Relaxed structures from a DFT study of V on Mo's site at the 1/2⟨111⟩ screw dislocation in Mo (Im-3m)

They can include metastable forms and reference structures, such as a clean host or a free molecule. Learned potentials proposed many of the starting structures, and made any amorphous part.

The defect in the dipole's cell (Mo692V), relaxed in PBEsol with the first 510 atoms held:
693
Lattice="26.8772 -24.396 1.3538 26.8772 24.396 -1.3538 0 0 8.1315" pbc="T T T"
Mo 27.551 21.079 -1.038
Mo 37.763 12.198 -0.619
Mo 14.741 12.197 -0.55
Mo 18.612 9.994 -0.378
Mo 18.611 14.401 -0.379
Mo 33.944 14.419 -0.445
Mo 18.619 5.584 -0.28
Mo 22.465 7.778 -0.258
Mo 30.125 7.75 -0.296
Mo 26.304 9.98 -0.275
Mo 22.466 12.197 -0.3
Mo 30.128 12.197 -0.337
Mo 26.304 14.414 -0.275
Mo 22.464 16.616 -0.258
Mo 30.125 16.645 -0.294
Mo 26.291 5.543 -0.197
Mo 26.291 18.851 -0.195
Mo 30.104 21.093 -0.162
Mo 18.591 1.157 -0.052
Mo 9.552 3.385 -0.087
Mo 22.445 3.35 -0.132
Mo 26.25 1.105 -0.048
Mo 26.25 23.29 -0.046
Mo 9.573 7.785 0.066
Mo 18.54 -3.298 0.217
Mo 14.756 -1.093 0.219
Mo 13.46 5.582 0.335
Mo 13.452 9.99 0.295
Mo 36.489 14.414 0.348
Mo 4.481 -1.073 0.375
Mo 50.574 -1.123 0.409
Mo 14.707 -5.544 0.492
Mo 8.275 1.167 0.533
Mo 17.328 7.789 0.514
Mo 17.321 12.197 0.467
Mo 32.672 12.197 0.495
Mo 32.671 16.646 0.538
Mo 37.745 -9.991 0.606
Mo 4.43 3.369 0.609
Mo 21.183 9.991 0.593
Mo 28.854 9.975 0.601
Mo 25.027 12.197 0.622
Mo 21.183 14.403 0.593
Mo 28.854 14.42 0.602
Mo 10.887 -7.77 0.749
Mo 13.476 1.164 0.683
Mo 17.332 3.379 0.684
Mo 28.844 5.531 0.683
Mo 21.181 5.573 0.682
Mo 25.023 7.767 0.661
Mo 25.022 16.627 0.661
Mo 21.18 18.821 0.681
Mo 28.843 18.864 0.685
Mo 10.882 -3.336 0.824
Mo 24.998 3.333 0.777
Mo 8.274 5.585 0.841
Mo 24.997 21.062 0.779
Mo 24.946 -1.106 0.948
Mo 21.143 1.14 0.86
Mo 7.066 -5.528 0.996
Mo 28.752 -3.35 1.032
Mo 17.288 -1.068 1.019
Mo 24.905 -18.852 1.096
Mo 24.905 -5.544 1.097
Mo 21.092 -3.304 1.065
Mo 12.16 3.405 1.129
Mo 12.16 7.783 1.13
Mo 32.578 -18.811 1.182
Mo 21.071 -16.646 1.194
Mo 28.732 -16.617 1.158
Mo 24.893 -14.415 1.175
Mo 21.069 -12.198 1.237
Mo 28.731 -12.198 1.2
Mo 24.893 -9.98 1.175
Mo 21.071 -7.75 1.196
Mo 28.732 -7.779 1.159
Mo 49.321 -3.351 1.222
Mo 7.031 -1.067 1.238
Mo 32.585 -14.402 1.279
Mo 17.252 -9.977 1.346
Mo 32.585 -9.994 1.279
Mo 17.254 -5.528 1.26
Mo 16.033 9.992 1.327
Mo 35.216 12.198 1.302
Mo 16.033 14.403 1.326
Mo 35.217 16.638 1.335
Mo 36.455 -12.198 1.45
Mo 13.438 -3.337 1.432
Mo 3.176 1.141 1.397
Mo 16.046 5.584 1.418
Mo 31.4 9.973 1.448
Mo 31.4 14.422 1.449
Mo 13.434 -12.198 1.52
Mo 13.433 -7.771 1.506
Mo 19.9 7.787 1.502
Mo 23.747 9.985 1.53
Mo 19.897 12.197 1.456
Mo 27.58 12.197 1.513
Mo 23.747 14.409 1.53
Mo 19.899 16.607 1.502
Mo 31.394 18.871 1.538
Mo 40.328 -9.991 1.648
Mo 10.846 1.166 1.581
Mo 6.988 3.379 1.576
Mo 19.891 3.368 1.649
Mo 23.737 5.558 1.61
Mo 27.576 7.757 1.552
Mo 27.576 16.637 1.553
Mo 23.736 18.836 1.611
Mo 16.045 1.166 1.726
Mo 27.551 3.316 1.671
Mo 27.551 21.079 1.672
Mo 27.5 -23.273 1.845
Mo 9.613 -5.544 1.763
Mo 27.5 -1.123 1.845
Mo 23.697 1.122 1.766
Mo 23.645 -21.079 1.938
Mo 23.645 -3.317 1.94
Mo 19.838 -1.074 1.882
Mo 10.861 5.582 1.923
Mo 27.46 -18.837 2
Mo 27.46 -5.559 2.001
Mo 5.78 -3.297 2.04
Mo 9.564 -1.092 2.039
Mo 23.621 -16.638 2.058
Mo 31.297 -16.608 2.109
Mo 27.449 -14.409 2.081
Mo 23.616 -12.198 2.098
Mo 27.449 -9.986 2.081
Mo 23.62 -7.758 2.059
Mo 31.297 -7.788 2.109
Mo 19.802 -5.525 2.075
Mo 15.989 -3.308 2.129
Mo 37.763 12.198 2.091
Mo 19.796 -14.423 2.162
Mo 31.3 -12.198 2.155
Mo 19.796 -9.974 2.163
Mo 1.927 -1.089 2.201
Mo 14.747 7.785 2.193
Mo 14.741 12.197 2.161
Mo 35.164 -14.403 2.285
Mo 15.981 -12.198 2.309
Mo 35.163 -9.993 2.284
Mo 15.98 -7.759 2.277
Mo 51.823 1.105 2.303
Mo 5.729 1.157 2.31
Mo 14.768 3.384 2.347
Mo 18.612 9.994 2.332
Mo 18.611 14.401 2.332
Mo 33.944 14.419 2.266
Mo 18.619 5.584 2.431
Mo 30.125 7.75 2.415
Mo 26.304 9.98 2.436
Mo 22.466 12.197 2.411
Mo 30.128 12.197 2.373
Mo 26.304 14.414 2.436
Mo 30.125 16.645 2.417
Mo 39.037 -12.198 2.483
Mo 12.16 -9.986 2.483
Mo 12.16 -5.555 2.483
Mo 12.159 -1.109 2.486
Mo 26.291 5.543 2.514
Mo 22.465 7.778 2.452
Mo 22.464 16.616 2.452
Mo 26.291 18.851 2.515
Mo 30.104 21.093 2.549
Mo 9.552 3.385 2.624
Mo 22.445 3.35 2.579
Mo 26.25 1.105 2.663
Mo 18.591 1.157 2.659
Mo 26.25 23.29 2.665
Mo 26.199 -21.062 2.832
Mo 8.331 -3.307 2.838
Mo 26.198 -3.333 2.834
Mo 22.392 -1.089 2.766
Mo 9.573 7.785 2.777
Mo 22.353 -18.865 2.926
Mo 30.016 -18.822 2.929
Mo 26.174 -16.628 2.949
Mo 26.174 -7.768 2.95
Mo 30.016 -5.574 2.929
Mo 22.352 -5.531 2.928
Mo 18.54 -3.298 2.928
Mo 14.756 -1.093 2.93
Mo 22.342 -14.42 3.009
Mo 30.013 -14.404 3.018
Mo 26.17 -12.198 2.989
Mo 22.342 -9.975 3.01
Mo 30.013 -9.992 3.018
Mo 13.46 5.582 3.046
Mo 13.452 9.99 3.005
Mo 33.869 -16.606 3.099
Mo 18.525 -12.198 3.116
Mo 33.875 -12.198 3.144
Mo 18.525 -7.75 3.074
Mo 4.481 -1.073 3.086
Mo 50.574 -1.123 3.12
Mo 36.489 14.414 3.059
Mo 14.707 -5.544 3.203
Mo 8.275 1.167 3.243
Mo 17.328 7.789 3.224
Mo 17.321 12.197 3.178
Mo 32.672 12.197 3.205
Mo 32.671 16.646 3.249
Mo 37.745 -14.406 3.317
Mo 14.708 -9.982 3.263
Mo 37.745 -9.991 3.316
Mo 4.43 3.369 3.32
Mo 21.183 9.991 3.303
Mo 28.854 9.975 3.312
Mo 25.027 12.197 3.332
Mo 21.183 14.403 3.303
Mo 28.854 14.42 3.313
Mo 13.476 1.164 3.394
Mo 17.332 3.379 3.394
Mo 28.844 5.531 3.393
Mo 21.181 5.573 3.393
Mo 25.023 7.767 3.371
Mo 25.022 16.627 3.372
Mo 21.18 18.821 3.392
Mo 28.844 18.864 3.396
Mo 10.887 -7.77 3.459
Mo 10.882 -3.336 3.535
Mo 24.998 3.333 3.488
Mo 24.997 21.062 3.489
Mo 21.143 1.14 3.571
Mo 8.274 5.585 3.552
Mo 28.753 -21.045 3.743
Mo 7.066 -5.528 3.707
Mo 28.752 -3.35 3.743
Mo 17.288 -1.068 3.73
Mo 24.946 -1.106 3.658
Mo 24.905 -18.852 3.806
Mo 24.905 -5.544 3.808
Mo 21.092 -3.304 3.775
Mo 12.16 3.405 3.839
Mo 12.16 7.783 3.84
Mo 32.578 -18.811 3.893
Mo 21.071 -16.646 3.905
Mo 28.732 -16.617 3.869
Mo 24.893 -14.415 3.885
Mo 21.069 -12.198 3.948
Mo 28.731 -12.198 3.911
Mo 24.893 -9.98 3.886
Mo 21.071 -7.75 3.906
Mo 28.732 -7.779 3.869
Mo 49.321 -3.351 3.932
Mo 7.031 -1.067 3.949
Mo 32.585 -14.402 3.989
Mo 32.585 -9.994 3.989
Mo 17.254 -5.528 3.97
Mo 16.033 9.992 4.037
Mo 35.216 12.198 4.013
Mo 16.033 14.403 4.036
Mo 35.217 16.638 4.045
Mo 17.253 -9.977 4.056
Mo 13.438 -3.337 4.143
Mo 3.176 1.141 4.108
Mo 16.046 5.584 4.129
Mo 13.434 -12.198 4.23
Mo 36.455 -12.198 4.161
Mo 13.433 -7.771 4.217
Mo 19.9 7.787 4.213
Mo 23.747 9.985 4.24
Mo 31.4 9.973 4.158
Mo 19.897 12.197 4.166
Mo 27.58 12.197 4.223
Mo 23.747 14.409 4.24
Mo 31.4 14.422 4.159
Mo 19.899 16.607 4.212
Mo 31.394 18.871 4.248
Mo 10.846 1.166 4.292
Mo 6.988 3.379 4.286
Mo 23.737 5.558 4.321
Mo 27.576 7.757 4.262
Mo 27.576 16.637 4.264
Mo 23.736 18.836 4.321
Mo 40.328 -9.991 4.359
Mo 16.045 1.166 4.437
Mo 27.551 3.316 4.381
Mo 19.891 3.368 4.359
Mo 27.551 21.079 4.383
Mo 9.613 -5.544 4.473
Mo 23.697 1.122 4.476
Mo 27.5 -23.273 4.556
Mo 23.645 -21.079 4.649
Mo 19.838 -1.074 4.593
Mo 27.5 -1.123 4.556
Mo 10.861 5.582 4.634
Mo 27.46 -18.837 4.71
Mo 27.46 -5.559 4.711
Mo 23.645 -3.317 4.651
Mo 9.564 -1.092 4.749
Mo 23.621 -16.638 4.768
Mo 31.297 -16.608 4.82
Mo 27.449 -14.409 4.792
Mo 23.616 -12.198 4.809
Mo 27.449 -9.986 4.792
Mo 23.62 -7.758 4.77
Mo 31.297 -7.788 4.819
Mo 19.802 -5.525 4.785
Mo 5.78 -3.298 4.751
Mo 15.989 -3.308 4.839
Mo 37.763 12.198 4.802
Mo 19.796 -14.423 4.873
Mo 31.3 -12.198 4.865
Mo 19.796 -9.974 4.874
Mo 1.927 -1.089 4.911
Mo 14.747 7.785 4.903
Mo 14.741 12.197 4.871
Mo 35.164 -14.403 4.996
Mo 15.981 -12.198 5.019
Mo 35.163 -9.993 4.995
Mo 15.98 -7.759 4.987
Mo 51.823 1.105 5.013
Mo 5.729 1.157 5.021
Mo 18.612 9.994 5.043
Mo 18.611 14.401 5.042
Mo 33.944 14.419 4.976
Mo 14.768 3.384 5.058
Mo 18.619 5.584 5.141
Mo 30.125 7.75 5.125
Mo 26.304 9.98 5.146
Mo 22.466 12.197 5.121
Mo 30.128 12.197 5.084
Mo 26.304 14.414 5.146
Mo 30.125 16.645 5.127
Mo 39.037 -12.198 5.193
Mo 12.16 -9.986 5.193
Mo 12.16 -5.555 5.193
Mo 12.159 -1.109 5.196
Mo 26.291 5.543 5.224
Mo 22.465 7.778 5.163
Mo 22.464 16.616 5.163
Mo 26.291 18.851 5.226
Mo 9.552 3.385 5.334
Mo 22.445 3.35 5.289
Mo 30.104 21.093 5.259
Mo 26.25 1.105 5.373
Mo 18.591 1.157 5.369
Mo 26.25 23.29 5.375
Mo 26.199 -21.062 5.543
Mo 8.331 -3.307 5.549
Mo 26.198 -3.333 5.544
Mo 22.392 -1.089 5.476
Mo 9.573 7.785 5.487
Mo 22.353 -18.865 5.636
Mo 30.016 -18.822 5.64
Mo 30.016 -5.574 5.639
Mo 22.352 -5.531 5.639
Mo 18.54 -3.298 5.638
Mo 14.756 -1.093 5.64
Mo 26.174 -16.628 5.66
Mo 22.342 -14.42 5.719
Mo 30.013 -14.404 5.729
Mo 26.17 -12.198 5.7
Mo 22.342 -9.975 5.72
Mo 30.013 -9.992 5.729
Mo 26.174 -7.768 5.661
Mo 13.452 9.99 5.716
Mo 33.869 -16.606 5.809
Mo 18.525 -12.198 5.827
Mo 18.525 -7.75 5.785
Mo 4.481 -1.073 5.796
Mo 50.574 -1.123 5.83
Mo 13.46 5.582 5.756
Mo 36.489 14.414 5.769
Mo 33.875 -12.198 5.854
Mo 14.707 -5.544 5.913
Mo 17.328 7.789 5.935
Mo 17.321 12.197 5.888
Mo 32.672 12.197 5.916
Mo 37.745 -14.406 6.027
Mo 14.708 -9.982 5.973
Mo 37.745 -9.991 6.027
Mo 8.275 1.167 5.954
Mo 4.43 3.369 6.03
Mo 21.183 9.991 6.014
Mo 28.854 9.975 6.022
Mo 25.027 12.197 6.043
Mo 21.183 14.403 6.014
Mo 28.854 14.42 6.024
Mo 32.671 16.646 5.96
Mo 13.476 1.164 6.105
Mo 17.332 3.379 6.105
Mo 28.844 5.531 6.104
Mo 21.181 5.573 6.103
Mo 25.023 7.767 6.082
Mo 25.022 16.627 6.083
Mo 21.18 18.821 6.103
Mo 28.844 18.864 6.107
Mo 10.887 -7.77 6.17
Mo 10.882 -3.336 6.245
Mo 24.998 3.333 6.198
Mo 24.997 21.062 6.2
Mo 21.143 1.14 6.281
Mo 8.274 5.585 6.262
Mo 7.066 -5.528 6.417
Mo 17.288 -1.068 6.44
Mo 24.946 -1.106 6.369
Mo 28.753 -21.045 6.454
Mo 24.905 -18.852 6.517
Mo 24.905 -5.544 6.518
Mo 28.752 -3.35 6.453
Mo 21.092 -3.304 6.486
Mo 32.578 -18.811 6.603
Mo 21.071 -16.646 6.615
Mo 28.732 -16.617 6.579
Mo 24.893 -14.415 6.596
Mo 28.731 -12.198 6.621
Mo 24.893 -9.98 6.596
Mo 21.071 -7.75 6.617
Mo 28.732 -7.779 6.58
Mo 49.321 -3.351 6.643
Mo 12.16 3.405 6.55
Mo 12.16 7.783 6.551
Mo 32.585 -14.402 6.7
Mo 21.069 -12.198 6.658
Mo 32.585 -9.994 6.7
Mo 17.254 -5.528 6.681
Mo 7.031 -1.067 6.659
Mo 16.033 9.992 6.748
Mo 35.216 12.198 6.724
Mo 16.033 14.403 6.747
Mo 17.253 -9.977 6.767
Mo 3.176 1.141 6.819
Mo 16.046 5.584 6.839
Mo 35.217 16.638 6.756
Mo 13.434 -12.198 6.941
Mo 36.455 -12.198 6.871
Mo 13.433 -7.771 6.927
Mo 13.438 -3.337 6.854
Mo 19.9 7.787 6.924
Mo 31.4 9.973 6.869
Mo 19.897 12.197 6.877
Mo 27.58 12.197 6.934
Mo 31.4 14.422 6.87
Mo 19.899 16.607 6.923
Mo 10.846 1.166 7.003
Mo 6.988 3.379 6.997
Mo 23.737 5.558 7.032
Mo 27.576 7.757 6.973
Mo 23.747 9.985 6.951
Mo 23.747 14.409 6.951
Mo 27.576 16.637 6.974
Mo 23.736 18.836 7.032
Mo 31.394 18.871 6.959
Mo 40.328 -9.991 7.069
Mo 16.045 1.166 7.148
Mo 27.551 3.316 7.092
Mo 19.891 3.368 7.07
Mo 9.613 -5.544 7.184
Mo 23.697 1.122 7.187
Mo 27.5 -23.273 7.266
Mo 19.838 -1.074 7.304
Mo 27.5 -1.123 7.266
Mo 10.861 5.582 7.345
Mo 23.645 -21.079 7.359
Mo 27.46 -18.837 7.421
Mo 27.46 -5.559 7.421
Mo 23.645 -3.317 7.361
Mo 23.621 -16.638 7.479
Mo 31.297 -16.608 7.53
Mo 27.449 -14.409 7.502
Mo 23.616 -12.198 7.519
Mo 27.449 -9.986 7.502
Mo 23.62 -7.758 7.48
Mo 31.297 -7.788 7.529
Mo 19.802 -5.525 7.496
Mo 5.78 -3.297 7.462
Mo 15.989 -3.308 7.55
Mo 9.564 -1.092 7.46
Mo 19.796 -14.423 7.583
Mo 31.3 -12.198 7.575
Mo 19.796 -9.974 7.584
Mo 1.927 -1.089 7.622
Mo 14.747 7.785 7.614
Mo 35.164 -14.403 7.705
Mo 15.981 -12.198 7.729
Mo 35.163 -9.993 7.705
Mo 15.98 -7.759 7.698
Mo 51.823 1.105 7.724
Mo 5.729 1.157 7.732
Mo 14.768 3.384 7.769
Mo 39.037 -12.198 7.903
Mo 12.16 -9.986 7.904
Mo 12.16 -5.555 7.904
Mo 12.159 -1.109 7.907
Mo 22.392 -1.089 8.187
Mo 26.199 -21.062 8.253
Mo 22.353 -18.865 8.346
Mo 30.016 -5.574 8.349
Mo 22.352 -5.531 8.349
Mo 8.33 -3.307 8.26
Mo 26.198 -3.333 8.254
Mo 30.016 -18.822 8.35
Mo 26.174 -16.628 8.37
Mo 22.342 -14.42 8.429
Mo 30.013 -14.404 8.439
Mo 26.17 -12.198 8.41
Mo 22.342 -9.975 8.43
Mo 30.013 -9.992 8.439
Mo 26.174 -7.768 8.371
Mo 33.869 -16.606 8.519
Mo 18.525 -12.198 8.537
Mo 18.525 -7.75 8.495
Mo 33.875 -12.198 8.564
Mo 37.745 -14.406 8.737
Mo 14.708 -9.982 8.684
Mo 28.753 -21.045 9.164
Mo 33.945 9.975 -0.445
Mo 30.106 3.303 -0.164
Mo 44.128 5.525 -0.096
Mo 40.302 3.321 0.084
Mo 33.866 -3.378 0.217
Mo 37.734 -1.142 0.207
Mo 40.31 7.768 0.152
Mo 46.766 -3.369 0.291
Mo 36.489 9.981 0.348
Mo 42.918 -1.166 0.367
Mo 36.492 5.541 0.406
Mo 46.712 1.072 0.525
Mo 32.672 7.749 0.537
Mo 37.738 -5.579 0.565
Mo 36.478 1.093 0.676
Mo 32.66 3.296 0.683
Mo 46.679 5.523 0.719
Mo 41.623 -7.785 0.834
Mo 28.805 1.088 0.845
Mo 42.86 3.304 0.773
Mo 42.855 7.755 0.922
Mo 41.642 -3.381 0.988
Mo 32.609 -1.156 0.952
Mo 45.494 -5.585 1.072
V 39.038 1.129 1.122
Mo 39.036 5.555 1.128
Mo 39.037 9.985 1.128
Mo 32.579 -5.584 1.18
Mo 17.253 -14.42 1.344
Mo 36.432 -3.38 1.261
Mo 45.465 -1.157 1.3
Mo 35.219 7.755 1.334
Mo 36.45 -7.784 1.419
Mo 49.269 1.088 1.41
Mo 35.213 3.305 1.48
Mo 31.396 5.524 1.536
Mo 41.596 1.091 1.577
Mo 45.413 3.295 1.571
Mo 40.336 -5.58 1.688
Mo 31.362 1.073 1.728
Mo 41.582 5.541 1.849
Mo 44.204 -7.79 1.866
Mo 35.156 -1.165 1.883
Mo 41.585 9.98 1.909
Mo 31.307 -3.368 1.962
Mo 44.207 -3.379 2.034
Mo 40.336 -1.146 2.033
Mo 37.764 7.768 2.104
Mo 35.152 -5.583 2.192
Mo 48.019 -1.142 2.214
Mo 37.772 3.322 2.168
Mo 33.944 9.976 2.266
Mo 44.152 1.066 2.369
Mo 47.968 3.302 2.419
Mo 33.946 5.525 2.351
Mo 39.037 -7.782 2.481
Mo 39.036 -3.401 2.485
Mo 30.106 3.303 2.546
Mo 33.914 1.067 2.59
Mo 44.129 5.526 2.614
Mo 42.922 -5.585 2.769
Mo 30.055 -1.14 2.751
Mo 40.309 3.328 2.781
Mo 33.866 -3.378 2.926
Mo 37.717 -1.14 2.897
Mo 40.31 7.768 2.862
Mo 46.766 -3.369 3.001
Mo 18.524 -16.647 3.072
Mo 33.87 -7.789 3.097
Mo 42.916 -1.167 3.076
Mo 36.494 5.537 3.115
Mo 36.489 9.981 3.059
Mo 46.713 1.072 3.235
Mo 32.673 7.749 3.247
Mo 37.738 -5.58 3.275
Mo 36.447 1.097 3.391
Mo 32.659 3.297 3.393
Mo 46.679 5.524 3.429
Mo 41.624 -7.785 3.545
Mo 42.862 3.305 3.483
Mo 28.806 1.088 3.555
Mo 42.856 7.756 3.633
Mo 41.641 -3.381 3.694
Mo 32.608 -1.157 3.662
Mo 45.494 -5.584 3.782
Mo 39.05 1.108 3.811
Mo 39.037 5.552 3.838
Mo 39.038 9.985 3.839
Mo 32.579 -5.584 3.89
Mo 36.432 -3.381 3.973
Mo 45.463 -1.157 4.009
Mo 35.217 7.757 4.045
Mo 17.253 -14.421 4.055
Mo 36.45 -7.784 4.129
Mo 49.268 1.088 4.12
Mo 35.211 3.306 4.191
Mo 31.395 5.524 4.246
Mo 41.631 1.088 4.283
Mo 45.414 3.296 4.28
Mo 40.336 -5.582 4.398
Mo 31.361 1.073 4.439
Mo 44.204 -7.79 4.576
Mo 35.155 -1.167 4.593
Mo 41.581 5.541 4.559
Mo 41.585 9.981 4.619
Mo 31.308 -3.367 4.673
Mo 44.207 -3.379 4.745
Mo 40.347 -1.165 4.75
Mo 37.764 7.767 4.814
Mo 35.152 -5.583 4.903
Mo 48.02 -1.141 4.924
Mo 37.763 3.332 4.887
Mo 33.944 9.976 4.976
Mo 44.163 1.066 5.081
Mo 47.968 3.302 5.129
Mo 33.946 5.526 5.061
Mo 39.037 -7.783 5.192
Mo 39.038 -3.408 5.194
Mo 33.911 1.067 5.303
Mo 30.105 3.303 5.256
Mo 44.128 5.525 5.326
Mo 42.922 -5.584 5.48
Mo 30.055 -1.14 5.461
Mo 40.312 3.331 5.497
Mo 33.867 -3.378 5.637
Mo 37.724 -1.16 5.621
Mo 40.31 7.767 5.574
Mo 46.765 -3.368 5.711
Mo 18.525 -16.647 5.783
Mo 33.869 -7.79 5.807
Mo 42.919 -1.168 5.788
Mo 36.492 5.541 5.827
Mo 36.489 9.981 5.77
Mo 46.712 1.072 5.946
Mo 37.737 -5.581 5.987
Mo 32.672 7.749 5.958
Mo 36.444 1.09 6.101
Mo 32.66 3.296 6.104
Mo 46.679 5.523 6.14
Mo 42.863 3.305 6.194
Mo 41.624 -7.785 6.255
Mo 28.806 1.088 6.266
Mo 42.856 7.757 6.343
Mo 41.642 -3.383 6.408
Mo 32.611 -1.156 6.374
Mo 45.495 -5.585 6.493
Mo 39.036 5.552 6.548
Mo 39.037 9.985 6.549
Mo 32.579 -5.584 6.601
Mo 39.027 1.108 6.565
Mo 36.432 -3.38 6.687
Mo 45.466 -1.158 6.721
Mo 17.253 -14.42 6.766
Mo 36.45 -7.784 6.84
Mo 49.268 1.088 6.831
Mo 35.218 7.757 6.755
Mo 35.212 3.306 6.902
Mo 41.627 1.095 6.993
Mo 45.415 3.296 6.992
Mo 31.395 5.524 6.957
Mo 40.336 -5.581 7.11
Mo 31.361 1.073 7.15
Mo 44.204 -7.79 7.287
Mo 35.158 -1.166 7.305
Mo 41.579 5.537 7.271
Mo 41.585 9.98 7.33
Mo 31.307 -3.368 7.383
Mo 44.208 -3.378 7.457
Mo 40.353 -1.147 7.474
Mo 37.764 7.768 7.525
Mo 35.151 -5.584 7.613
Mo 48.019 -1.142 7.635
Mo 37.766 3.329 7.603
Mo 44.16 1.066 7.794
Mo 47.968 3.302 7.84
Mo 33.945 5.526 7.772
Mo 39.037 -7.782 7.903
Mo 39.039 -3.401 7.903
Mo 33.921 1.067 8.015
Mo 42.922 -5.584 8.191
Mo 30.056 -1.14 8.171
Mo 18.524 -16.648 8.493
Mo 33.869 -7.789 8.518
